Relaxed structures from a DFT study of these cases:
- tris(tert-butoxy)(hydroxy)silane adsorbed on amorphous SiO2 with 4.1 OH per nm²
- the reaction Si(OH)(OtBu)3 → C12H27O4Si* + H* (by O-H scission, opening one of the surface's Si-O bonds; Si(OH)(OtBu)3 = tris(tert-butoxy)(hydroxy)silane) on amorphous SiO2 with 4.1 OH per nm²
- the reaction O-H* + Si(OH)(OtBu)3 → O-Si(OH)(OtBu)2* + tBuOH (Si(OH)(OtBu)3 = tris(tert-butoxy)(hydroxy)silane) on amorphous SiO2 with 4.1 OH per nm²
- the reaction OH* + Si(OH)(OtBu)3 → C12H27O4Si* + H2O (Si(OH)(OtBu)3 = tris(tert-butoxy)(hydroxy)silane) on amorphous SiO2 with 4.1 OH per nm²
- the reaction O-H* + Si(OH)(OtBu)3 → O-Si(OtBu)3* + H2O (Si(OH)(OtBu)3 = tris(tert-butoxy)(hydroxy)silane) on amorphous SiO2 with 4.1 OH per nm²

They can include metastable forms and reference structures, such as a clean host or a free molecule. Learned potentials proposed many of the starting structures, and made any amorphous part.

A slab (H12O60Si29), relaxed in r2SCAN+rVV10 with the first 34 atoms held:
101
Lattice="12.0481 0 0 -0.1842 12.0409 0 0 0 32.5" pbc="T T F"
H 6.495 8.504 6
H 1.397 2.37 6.221
H 5.891 4.253 6.189
H 11.44 11.547 6.236
O 0.269 11.59 6.618
O 0.771 2.226 6.933
O 8.161 3.645 7.092
H 10.634 4.226 7.212
Si 6.606 3.958 7.436
Si 6.571 8.685 7.449
Si 0.771 0.764 7.654
O 7.192 10.182 7.744
H 2.94 4.14 7.884
Si 9.444 3.98 8.027
O 5.941 2.668 8.148
O 7.549 7.546 8.092
O 5.076 8.57 8.086
O 2.237 0.405 8.21
O 6.488 5.182 8.481
O 9.145 0.083 8.704
O 11.695 0.874 8.784
O 9.067 5.368 8.81
O 3.884 10.753 8.875
O 9.703 2.679 8.951
Si 7.654 6.183 8.968
Si 7.948 10.878 9
Si 3.326 0.06 9.346
Si 10.2 1.178 9.301
Si 4.285 9.267 9.312
O 8.806 9.659 9.647
O 2.968 8.441 9.835
O 6.863 11.426 10.101
O 5.329 9.28 10.562
O 2.308 11.819 10.685
Si 3.014 4.295 9.331
O 3.014 5.891 9.456
O 4.472 1.164 9.66
Si 5.366 2.515 9.669
O 4.383 3.745 9.988
O 1.805 3.598 10.161
O 7.321 6.42 10.536
Si 2.854 7.019 10.57
O 6.532 2.626 10.806
O 10.348 1.089 10.902
Si 9.2 9.473 11.214
O 1.41 6.783 11.276
O 10.688 9.991 11.493
O 11.73 3.265 11.561
O 4.138 7.027 11.574
Si 1.298 3.308 11.674
O 9.001 7.96 11.715
Si 7.107 11.489 11.705
O 9.046 3.174 11.785
Si 10.452 2.35 11.924
Si 4.96 8.402 11.91
O 7.957 0.862 12.043
Si 7.607 2.436 12.01
Si 7.654 7.084 11.965
Si 2.016 0.281 12.143
O 8.185 10.365 12.103
O 1.955 1.915 12.22
O 0.34 11.781 12.37
O 6.407 8.001 12.489
O 1.684 4.57 12.654
Si 1.177 6.123 12.743
O 5.864 11.314 12.723
O 3.962 9.254 12.846
Si 11.432 10.571 12.805
O 7.934 6.051 13.17
O 11.711 6.15 13.343
O 2.77 11.622 13.269
O 10.723 1.807 13.413
O 0.233 9.31 13.356
O 7.122 2.768 13.518
O 1.964 7.169 13.719
O 10.371 11.218 13.868
Si 3.372 10.274 13.957
Si 1.175 8.455 14.366
Si 5.952 11.277 14.376
Si 10.288 0.676 14.482
H 8.018 10.411 14.487
Si 8.23 6.466 14.727
O 8.735 0.95 14.816
Si 11.193 6.615 14.832
O 9.699 7.184 14.75
O 6.215 0.733 14.938
Si 7.37 1.858 14.868
O 2.284 9.497 14.883
O 7.139 10.271 14.86
O 4.578 10.668 14.937
H 7.028 8.35 15.135
O 7.106 7.411 15.363
O 0.152 7.759 15.422
O 8.337 5.117 15.633
O 11.197 0.795 15.815
O 11.115 5.327 15.836
H 9.239 4.94 15.942
H 7.521 3.708 16.062
H 11.91 4.837 16.054
O 7.309 2.761 16.182
H 10.793 1.171 16.599

A slab (C8H30O63Si30), relaxed in r2SCAN+rVV10 with the first 34 atoms held:
131
Lattice="12.0481 0 0 -0.1842 12.0409 0 0 0 32.5" pbc="T T F"
H 6.495 8.504 6
H 1.397 2.37 6.221
H 5.891 4.253 6.189
H 11.44 11.547 6.236
O 0.269 11.59 6.618
O 0.771 2.226 6.933
O 8.161 3.645 7.092
H 10.634 4.226 7.212
Si 6.606 3.958 7.436
Si 6.571 8.685 7.449
Si 0.771 0.764 7.654
O 7.192 10.182 7.744
H 2.94 4.14 7.884
Si 9.444 3.98 8.027
O 5.941 2.668 8.148
O 7.549 7.546 8.092
O 5.076 8.57 8.086
O 2.237 0.405 8.21
O 6.488 5.182 8.481
O 9.145 0.083 8.704
O 11.695 0.874 8.784
O 9.067 5.368 8.81
O 3.884 10.753 8.875
O 9.703 2.679 8.951
Si 7.654 6.183 8.968
Si 7.948 10.878 9
Si 3.326 0.06 9.346
Si 10.2 1.178 9.301
Si 4.285 9.267 9.312
O 8.806 9.659 9.647
O 2.968 8.441 9.835
O 6.863 11.426 10.101
O 5.329 9.28 10.562
O 2.308 11.819 10.685
Si 3.012 4.296 9.332
O 3.009 5.891 9.466
O 4.472 1.165 9.662
Si 5.364 2.518 9.668
O 4.384 3.749 9.987
O 1.809 3.589 10.16
O 7.327 6.406 10.543
Si 2.848 7.022 10.577
O 6.531 2.638 10.806
O 10.353 1.085 10.899
Si 9.194 9.468 11.216
O 1.409 6.789 11.286
O 10.692 9.965 11.484
O 11.734 3.262 11.554
O 4.129 7.036 11.585
Si 1.299 3.305 11.674
O 8.994 7.956 11.721
Si 7.113 11.498 11.705
O 9.061 3.185 11.758
Si 10.459 2.347 11.916
Si 4.958 8.407 11.913
O 7.974 0.873 12.014
Si 7.628 2.445 11.985
Si 7.648 7.082 11.97
Si 2.005 0.28 12.138
O 8.182 10.367 12.101
O 1.954 1.912 12.225
O 0.328 11.778 12.338
O 6.406 8.008 12.48
O 1.681 4.568 12.65
Si 1.165 6.115 12.748
O 5.871 11.371 12.74
Si 11.459 10.539 12.781
O 3.985 9.271 12.863
O 7.906 6.074 13.209
O 11.688 6.17 13.313
O 0.299 9.297 13.307
O 2.744 11.616 13.274
O 10.715 1.794 13.402
O 7.178 2.768 13.511
O 1.968 7.136 13.739
O 10.414 11.163 13.869
Si 3.366 10.281 13.966
Si 1.184 8.436 14.364
Si 5.936 11.35 14.391
Si 10.351 0.628 14.463
Si 8.171 6.578 14.745
H 8.031 10.652 14.714
O 8.765 0.836 14.761
Si 7.476 1.836 14.829
Si 11.19 6.582 14.825
O 9.693 7.164 14.794
O 2.3 9.475 14.894
O 7.13 10.363 14.898
O 4.561 10.735 14.941
O 6.238 0.806 14.973
H 7.128 8.604 15.053
O 7.137 7.663 15.303
O 0.125 7.769 15.398
O 8.057 5.29 15.735
O 11.283 5.27 15.744
O 11.245 0.742 15.792
H 1.041 3.041 15.943
H 7.598 3.76 15.912
H 1.879 4.606 15.975
O 7.641 2.792 16.115
H 11.068 1.555 16.306
H 2.746 3.118 16.378
C 1.791 3.638 16.47
H 8.497 5.433 16.605
H 9.379 2.947 16.702
O 10.338 3.061 16.863
Si 10.92 4.555 17.159
H 10.408 7.968 17.53
C 1.442 3.804 17.943
O 9.702 5.387 17.863
H 8.005 7.411 17.935
H 0.563 1.834 18.133
O 0.169 4.495 18.1
H 2.526 5.655 18.153
H 11.695 7.128 18.422
C 10.68 7.525 18.49
H 2.264 1.921 18.601
C 1.311 2.453 18.629
H 3.453 4.216 18.604
C 2.467 4.681 18.641
C 9.694 6.438 18.885
C 8.27 6.969 18.898
H 7.566 6.165 19.121
H 10.677 8.318 19.24
H 1.016 2.587 19.671
H 2.189 4.83 19.685
H 8.167 7.739 19.664
H 11.071 5.398 20.183
C 10.058 5.8 20.215
H 9.365 4.99 20.447
H 10.002 6.543 21.012

A slab (C8H30O63Si30), relaxed in r2SCAN+rVV10 with the first 34 atoms held:
131
Lattice="12.0481 0 0 -0.1842 12.0409 0 0 0 32.5" pbc="T T F"
H 6.495 8.504 6
H 1.397 2.37 6.221
H 5.891 4.253 6.189
H 11.44 11.547 6.236
O 0.269 11.59 6.618
O 0.771 2.226 6.933
O 8.161 3.645 7.092
H 10.634 4.226 7.212
Si 6.606 3.958 7.436
Si 6.571 8.685 7.449
Si 0.771 0.764 7.654
O 7.192 10.182 7.744
H 2.94 4.14 7.884
Si 9.444 3.98 8.027
O 5.941 2.668 8.148
O 7.549 7.546 8.092
O 5.076 8.57 8.086
O 2.237 0.405 8.21
O 6.488 5.182 8.481
O 9.145 0.083 8.704
O 11.695 0.874 8.784
O 9.067 5.368 8.81
O 3.884 10.753 8.875
O 9.703 2.679 8.951
Si 7.654 6.183 8.968
Si 7.948 10.878 9
Si 3.326 0.06 9.346
Si 10.2 1.178 9.301
Si 4.285 9.267 9.312
O 8.806 9.659 9.647
O 2.968 8.441 9.835
O 6.863 11.426 10.101
O 5.329 9.28 10.562
O 2.308 11.819 10.685
Si 3.013 4.297 9.331
O 3.012 5.893 9.464
O 4.472 1.165 9.662
Si 5.364 2.518 9.668
O 4.383 3.749 9.987
O 1.808 3.594 10.161
O 7.329 6.408 10.543
Si 2.849 7.022 10.576
O 6.53 2.639 10.806
O 10.354 1.086 10.899
Si 9.195 9.47 11.215
O 1.409 6.786 11.286
O 10.693 9.969 11.479
O 11.735 3.262 11.559
O 4.129 7.036 11.585
Si 1.301 3.307 11.675
O 8.996 7.958 11.723
Si 7.114 11.497 11.705
O 9.061 3.186 11.757
Si 10.459 2.348 11.917
Si 4.959 8.407 11.913
O 7.973 0.873 12.013
Si 7.628 2.446 11.985
Si 7.65 7.083 11.971
Si 2.007 0.282 12.138
O 8.183 10.368 12.1
O 1.958 1.915 12.223
O 0.328 11.784 12.34
O 6.406 8.007 12.481
O 1.686 4.568 12.654
Si 1.169 6.115 12.749
O 5.872 11.368 12.74
Si 11.459 10.545 12.778
O 3.984 9.272 12.862
O 7.911 6.075 13.208
O 11.695 6.162 13.323
O 0.301 9.302 13.301
O 2.747 11.619 13.272
O 10.71 1.796 13.404
O 7.178 2.768 13.512
O 1.969 7.144 13.734
O 10.412 11.164 13.865
Si 3.367 10.284 13.964
Si 1.185 8.444 14.359
Si 5.937 11.348 14.392
Si 10.348 0.628 14.464
Si 8.176 6.569 14.746
H 8.032 10.668 14.735
O 8.76 0.832 14.759
Si 7.473 1.834 14.828
Si 11.207 6.576 14.837
O 9.703 7.137 14.811
O 2.299 9.481 14.892
O 7.132 10.364 14.902
O 4.562 10.732 14.941
O 6.233 0.805 14.97
H 7.143 8.604 15.052
O 7.151 7.663 15.303
O 0.127 7.78 15.396
O 8.047 5.28 15.732
O 11.238 0.734 15.793
O 11.341 5.277 15.772
H 1.201 3.383 15.889
H 7.59 3.754 15.914
O 7.634 2.786 16.117
H 11.083 1.554 16.302
H 1.823 5.781 16.474
H 2.689 2.823 16.649
H 8.489 5.418 16.603
H 9.383 2.957 16.706
C 1.642 3.066 16.838
O 10.343 3.071 16.851
H 1.141 2.157 17.175
Si 10.926 4.558 17.174
H 3.301 5.259 17.287
C 2.233 5.437 17.423
H 10.392 7.967 17.511
C 1.543 4.163 17.888
O 9.69 5.383 17.855
H 7.989 7.409 17.894
O 0.144 4.471 18.157
H 2.108 6.229 18.164
H 11.672 7.136 18.419
C 10.656 7.531 18.476
C 9.669 6.444 18.868
C 8.244 6.973 18.862
H 3.167 3.447 19.114
H 7.539 6.169 19.082
C 2.108 3.691 19.218
H 10.645 8.328 19.22
H 1.577 2.802 19.56
H 8.132 7.747 19.622
H 2.003 4.472 19.972
H 11.032 5.415 20.191
C 10.019 5.817 20.207
H 9.324 5.008 20.437
H 9.951 6.567 20.997

A slab (H12O60Si29), relaxed in r2SCAN+rVV10 with the first 34 atoms held:
101
Lattice="12.0481 0 0 -0.1842 12.0409 0 0 0 32.5" pbc="T T F"
H 6.495 8.504 6
H 1.397 2.37 6.221
H 5.891 4.253 6.189
H 11.44 11.547 6.236
O 0.269 11.59 6.618
O 0.771 2.226 6.933
O 8.161 3.645 7.092
H 10.634 4.226 7.212
Si 6.606 3.958 7.436
Si 6.571 8.685 7.449
Si 0.771 0.764 7.654
O 7.192 10.182 7.744
H 2.94 4.14 7.884
Si 9.444 3.98 8.027
O 5.941 2.668 8.148
O 7.549 7.546 8.092
O 5.076 8.57 8.086
O 2.237 0.405 8.21
O 6.488 5.182 8.481
O 9.145 0.083 8.704
O 11.695 0.874 8.784
O 9.067 5.368 8.81
O 3.884 10.753 8.875
O 9.703 2.679 8.951
Si 7.654 6.183 8.968
Si 7.948 10.878 9
Si 3.326 0.06 9.346
Si 10.2 1.178 9.301
Si 4.285 9.267 9.312
O 8.806 9.659 9.647
O 2.968 8.441 9.835
O 6.863 11.426 10.101
O 5.329 9.28 10.562
O 2.308 11.819 10.685
Si 3.023 4.287 9.323
O 3.025 5.883 9.445
O 4.471 1.163 9.66
Si 5.363 2.513 9.663
O 4.391 3.748 9.991
O 1.82 3.552 10.126
O 7.338 6.413 10.54
Si 2.858 7.013 10.554
O 6.536 2.619 10.789
O 10.351 1.099 10.903
O 1.402 6.773 11.231
Si 9.172 9.485 11.224
O 11.756 3.27 11.538
O 10.642 10.044 11.521
Si 1.326 3.287 11.649
O 4.131 7.023 11.57
O 9.053 3.2 11.717
O 9.018 7.966 11.697
Si 7.086 11.506 11.708
Si 10.459 2.384 11.891
Si 4.98 8.38 11.913
Si 7.629 2.456 11.969
Si 7.699 7.061 11.976
Si 1.989 0.259 12.139
O 7.959 0.875 12.056
O 8.128 10.353 12.11
O 1.96 1.894 12.221
O 0.301 11.799 12.374
O 6.416 7.94 12.499
O 1.761 4.556 12.59
Si 1.178 6.082 12.682
O 5.823 11.388 12.718
Si 11.384 10.602 12.838
O 4.017 9.23 12.893
O 8.062 6.021 13.148
O 11.712 6.028 13.261
O 2.711 11.556 13.258
O 10.675 1.882 13.401
O 0.162 9.335 13.403
O 7.163 2.834 13.479
O 1.91 7.152 13.678
O 10.334 11.275 13.903
Si 3.332 10.23 13.969
Si 1.083 8.402 14.358
Si 5.876 11.374 14.37
Si 10.3 0.747 14.483
H 7.966 10.56 14.579
Si 8.349 6.449 14.716
Si 7.387 1.915 14.805
O 6.179 0.85 14.914
O 8.742 1.016 14.864
Si 11.43 6.188 14.881
O 8.341 8.054 14.864
H 7.531 8.577 14.93
O 2.244 9.418 14.872
O 7.071 10.423 14.909
O 4.506 10.755 14.941
O 9.865 6.015 15.109
O 0.045 7.63 15.354
O 0.099 4.985 15.71
O 7.277 5.766 15.696
O 11.257 0.881 15.777
H 7.233 4.801 15.768
O 7.348 2.99 16.025
H 11.476 1.767 16.074
H 0.973 5.161 16.064
H 7.504 2.679 16.919

A slab (C12H40O64Si30), relaxed in r2SCAN+rVV10 with the first 34 atoms held:
146
Lattice="12.0481 0 0 -0.1842 12.0409 0 0 0 32.5" pbc="T T F"
H 6.495 8.504 6
H 1.397 2.37 6.221
H 5.891 4.253 6.189
H 11.44 11.547 6.236
O 0.269 11.59 6.618
O 0.771 2.226 6.933
O 8.161 3.645 7.092
H 10.634 4.226 7.212
Si 6.606 3.958 7.436
Si 6.571 8.685 7.449
Si 0.771 0.764 7.654
O 7.192 10.182 7.744
H 2.94 4.14 7.884
Si 9.444 3.98 8.027
O 5.941 2.668 8.148
O 7.549 7.546 8.092
O 5.076 8.57 8.086
O 2.237 0.405 8.21
O 6.488 5.182 8.481
O 9.145 0.083 8.704
O 11.695 0.874 8.784
O 9.067 5.368 8.81
O 3.884 10.753 8.875
O 9.703 2.679 8.951
Si 7.654 6.183 8.968
Si 7.948 10.878 9
Si 3.326 0.06 9.346
Si 10.2 1.178 9.301
Si 4.285 9.267 9.312
O 8.806 9.659 9.647
O 2.968 8.441 9.835
O 6.863 11.426 10.101
O 5.329 9.28 10.562
O 2.308 11.819 10.685
Si 2.962 4.282 9.35
O 2.817 5.863 9.587
O 4.458 1.179 9.66
Si 5.346 2.534 9.665
O 4.372 3.78 9.969
O 1.799 3.476 10.147
O 7.262 6.479 10.497
Si 2.818 7.053 10.651
O 6.502 2.628 10.818
O 10.354 1.091 10.898
Si 9.213 9.448 11.214
O 1.443 6.971 11.52
O 10.704 9.946 11.55
O 11.707 3.307 11.567
O 4.168 7.018 11.569
Si 1.28 3.308 11.682
O 9.002 7.931 11.698
Si 7.125 11.477 11.705
O 9.024 3.173 11.756
Si 10.441 2.368 11.902
Si 7.649 7.068 11.942
Si 4.997 8.387 11.899
Si 7.592 2.442 12.004
O 7.937 0.865 12.075
O 8.201 10.353 12.087
Si 2.023 0.261 12.153
O 1.849 1.881 12.25
O 6.433 8.004 12.524
O 0.45 11.574 12.517
O 1.765 4.61 12.564
O 5.889 11.271 12.729
O 3.986 9.244 12.809
Si 1.115 6.097 12.861
Si 11.392 10.478 12.915
O 7.862 5.879 12.984
O 2.934 11.73 13.207
O 11.627 5.83 13.306
O 10.698 1.773 13.363
O 7.121 2.785 13.527
O -0.032 9.163 13.631
Si 3.441 10.335 13.86
O 10.333 11.214 13.915
O 1.653 7.081 14.073
H 7.568 9.604 14.431
Si 6.015 11.251 14.376
Si 10.317 0.686 14.48
Si 8.367 5.877 14.53
O 9.553 4.75 14.589
Si 1.109 8.533 14.589
Si 11.135 5.082 14.687
O 2.276 9.627 14.705
Si 7.407 1.863 14.844
O 0.02 3.77 14.818
O 8.884 7.41 14.768
O 6.282 0.713 14.947
O 8.814 1.075 14.928
O 7.274 10.394 14.897
O 4.613 10.664 14.911
H 11.825 2.985 15.32
O 7.203 5.545 15.586
H 9.405 7.605 15.556
O 11.302 0.939 15.745
H 7.08 4.608 15.813
H 2.367 0.248 15.862
O 11.242 6.03 15.998
O 7.256 2.873 16.115
H 11.856 6.778 16.05
O 0.535 8.344 16.095
H 11.74 0.182 16.168
H 8.755 11.013 16.601
C 2.197 0.602 16.88
H 1.393 1.338 16.864
H 7.727 2.632 16.914
H 7.889 8.69 16.996
H 3.111 10.085 16.955
H 3.106 1.102 17.217
O 0.522 10.797 17.224
O 10.469 9.158 17.278
H 1.754 6.486 17.392
Si 0.034 9.244 17.38
C 9.043 11.062 17.65
C 1.69 11.482 17.808
H 9.873 11.76 17.771
C 2.893 10.553 17.913
C 8.263 8.707 18.02
C 9.426 9.679 18.152
H 3.767 11.14 18.199
H 8.189 11.44 18.218
H 11.43 6.279 18.319
H 2.959 7.431 18.281
H 8.578 7.699 18.297
C 2.123 6.738 18.386
O 0.647 8.64 18.74
H 7.443 9.008 18.675
H 2.731 9.784 18.665
H 2.495 5.821 18.846
H 0.57 0.576 19.102
C 1.27 11.981 19.183
C 11.859 6.428 19.31
C 1.028 7.342 19.257
H 2.259 0.525 19.632
C 9.903 9.758 19.596
H 0.104 5.45 19.699
H 10.76 10.428 19.692
H 1.047 11.139 19.84
H 11.095 6.839 19.971
H 10.187 8.778 19.975
H 9.097 10.15 20.218
H 2.419 8.28 20.62
C 1.552 7.619 20.659
H 1.847 6.688 21.146
H 0.778 8.099 21.261

A slab (H12O60Si29), relaxed in r2SCAN+rVV10 with the first 34 atoms held:
101
Lattice="12.0481 0 0 -0.1842 12.0409 0 0 0 32.5" pbc="T T F"
H 6.495 8.504 6
H 1.397 2.37 6.221
H 5.891 4.253 6.189
H 11.44 11.547 6.236
O 0.269 11.59 6.618
O 0.771 2.226 6.933
O 8.161 3.645 7.092
H 10.634 4.226 7.212
Si 6.606 3.958 7.436
Si 6.571 8.685 7.449
Si 0.771 0.764 7.654
O 7.192 10.182 7.744
H 2.94 4.14 7.884
Si 9.444 3.98 8.027
O 5.941 2.668 8.148
O 7.549 7.546 8.092
O 5.076 8.57 8.086
O 2.237 0.405 8.21
O 6.488 5.182 8.481
O 9.145 0.083 8.704
O 11.695 0.874 8.784
O 9.067 5.368 8.81
O 3.884 10.753 8.875
O 9.703 2.679 8.951
Si 7.654 6.183 8.968
Si 7.948 10.878 9
Si 3.326 0.06 9.346
Si 10.2 1.178 9.301
Si 4.285 9.267 9.312
O 8.806 9.659 9.647
O 2.968 8.441 9.835
O 6.863 11.426 10.101
O 5.329 9.28 10.562
O 2.308 11.819 10.685
Si 3.01 4.295 9.328
O 3.007 5.891 9.46
O 4.472 1.166 9.663
Si 5.363 2.52 9.668
O 4.379 3.749 9.987
O 1.803 3.584 10.147
O 7.339 6.417 10.543
Si 2.846 7.02 10.572
O 6.527 2.65 10.806
O 10.354 1.09 10.901
Si 9.189 9.484 11.22
O 1.403 6.784 11.275
O 10.678 10.003 11.489
O 11.742 3.259 11.568
O 4.128 7.031 11.58
Si 1.311 3.303 11.667
O 9.001 7.973 11.736
Si 7.102 11.504 11.707
O 9.059 3.191 11.756
Si 10.456 2.355 11.913
Si 4.956 8.403 11.911
O 7.967 0.88 12.001
Si 7.622 2.451 11.987
Si 7.658 7.09 11.973
Si 2.01 0.282 12.137
O 8.172 10.375 12.105
O 1.97 1.914 12.219
O 0.324 11.803 12.334
O 6.403 7.999 12.483
O 1.706 4.565 12.635
Si 1.165 6.105 12.735
O 5.855 11.378 12.735
Si 11.457 10.566 12.784
O 3.977 9.261 12.862
O 7.934 6.078 13.201
O 11.689 6.112 13.309
O 0.279 9.313 13.305
O 2.733 11.604 13.272
O 10.693 1.82 13.416
O 7.178 2.773 13.513
O 1.942 7.145 13.725
O 10.441 11.202 13.893
Si 3.347 10.265 13.965
Si 1.147 8.432 14.361
Si 5.905 11.362 14.389
Si 10.298 0.656 14.464
O 8.708 0.789 14.721
Si 7.445 1.839 14.839
Si 8.146 6.51 14.766
H 7.995 10.786 14.816
Si 11.298 6.431 14.883
O 2.273 9.465 14.889
O 7.117 10.398 14.903
O 4.541 10.722 14.937
O 6.192 0.821 14.961
O 9.729 6.723 14.976
H 7.267 8.68 15.014
O 7.277 7.744 15.282
O 0.074 7.761 15.377
H 11.562 4.31 15.586
O 7.616 5.296 15.736
O 11.138 0.874 15.828
O 11.768 5.212 15.837
H 7.686 3.706 16.005
O 7.674 2.732 16.138
H 6.958 5.617 16.36
H 10.668 1.176 16.607

A slab (C12H38O63Si30), relaxed in r2SCAN+rVV10 with the first 34 atoms held:
143
Lattice="12.0481 0 0 -0.1842 12.0409 0 0 0 32.5" pbc="T T F"
H 6.495 8.504 6
H 1.397 2.37 6.221
H 5.891 4.253 6.189
H 11.44 11.547 6.236
O 0.269 11.59 6.618
O 0.771 2.226 6.933
O 8.161 3.645 7.092
H 10.634 4.226 7.212
Si 6.606 3.958 7.436
Si 6.571 8.685 7.449
Si 0.771 0.764 7.654
O 7.192 10.182 7.744
H 2.94 4.14 7.884
Si 9.444 3.98 8.027
O 5.941 2.668 8.148
O 7.549 7.546 8.092
O 5.076 8.57 8.086
O 2.237 0.405 8.21
O 6.488 5.182 8.481
O 9.145 0.083 8.704
O 11.695 0.874 8.784
O 9.067 5.368 8.81
O 3.884 10.753 8.875
O 9.703 2.679 8.951
Si 7.654 6.183 8.968
Si 7.948 10.878 9
Si 3.326 0.06 9.346
Si 10.2 1.178 9.301
Si 4.285 9.267 9.312
O 8.806 9.659 9.647
O 2.968 8.441 9.835
O 6.863 11.426 10.101
O 5.329 9.28 10.562
O 2.308 11.819 10.685
Si 3.019 4.297 9.329
O 3.015 5.893 9.455
O 4.47 1.165 9.66
Si 5.364 2.514 9.668
O 4.389 3.75 9.989
O 1.814 3.59 10.154
O 7.312 6.424 10.531
Si 2.847 7.018 10.57
O 6.525 2.61 10.814
O 10.339 1.092 10.903
Si 9.2 9.468 11.215
O 1.402 6.779 11.268
O 11.731 3.274 11.532
O 10.68 9.999 11.514
O 4.133 7.024 11.574
Si 1.299 3.313 11.667
O 8.997 7.957 11.709
Si 7.107 11.482 11.701
O 9.038 3.178 11.757
Si 10.452 2.369 11.905
Si 4.958 8.397 11.91
Si 7.612 2.433 12.006
Si 7.652 7.079 11.963
Si 2.006 0.28 12.143
O 7.948 0.854 12.078
O 8.181 10.359 12.103
O 1.948 1.916 12.22
O 0.327 11.791 12.379
O 6.405 7.994 12.494
O 1.687 4.575 12.642
Si 1.163 6.127 12.743
O 5.853 11.284 12.701
O 3.962 9.25 12.848
Si 11.415 10.586 12.829
O 7.936 6.028 13.145
O 11.708 6.151 13.345
O 2.762 11.618 13.269
O 10.713 1.85 13.401
O 0.214 9.337 13.397
O 7.152 2.779 13.525
O 1.959 7.189 13.697
O 10.338 11.252 13.877
H 3.879 5.088 13.998
Si 3.361 10.267 13.956
Si 5.96 11.239 14.345
H 5.451 4.377 14.361
Si 1.16 8.45 14.381
H 8.014 10.337 14.421
Si 10.332 0.721 14.49
Si 8.272 6.4 14.709
O 9.709 7.167 14.731
C 4.628 4.958 14.781
O 7.149 10.244 14.84
O 6.267 0.7 14.891
O 8.805 1.067 14.918
Si 7.385 1.856 14.86
H 2.697 2.952 14.893
Si 11.203 6.57 14.865
O 2.284 9.49 14.89
O 4.578 10.67 14.928
H 5.003 5.94 15.071
H 4.297 2.254 15.159
H 7.063 8.263 15.164
O 7.137 7.322 15.382
O 0.156 7.739 15.432
C 3.512 2.862 15.614
O 8.532 5.051 15.555
H 7.882 4.352 15.746
O 11.331 0.779 15.757
H 2.084 5.204 15.883
O 11.257 5.295 15.855
C 4.02 4.249 15.983
H 10.371 4.926 16.011
O 7.178 2.823 16.125
H 11.442 1.613 16.218
H 3.148 2.337 16.499
C 2.903 5.082 16.593
H 3.276 6.071 16.87
O 5.043 4.163 17.007
H 7.309 12.016 17.219
Si 6.181 3.112 17.43
H 4.905 11.249 17.375
H 2.509 4.593 17.486
O 5.521 1.723 17.913
H 6.373 6.262 17.861
H 8.127 6.216 18.081
C 7.466 0.291 18.263
H 8.123 1.155 18.395
C 4.922 11.497 18.436
O 7.176 3.78 18.508
C 7.169 6.191 18.602
C 6.044 0.623 18.698
H 3.907 11.755 18.742
H 7.677 11.514 18.867
H 5.241 10.616 18.996
H 7.111 7.059 19.261
H 4.876 4.918 19.416
C 7.041 4.909 19.41
H 9.143 4.766 19.868
C 5.699 4.848 20.129
C 6.014 1.022 20.167
H 6.703 1.847 20.352
C 8.189 4.77 20.398
H 5.007 1.33 20.451
H 5.603 3.918 20.691
H 6.309 0.178 20.792
H 5.616 5.681 20.83
H 8.101 3.84 20.961
H 8.186 5.604 21.102
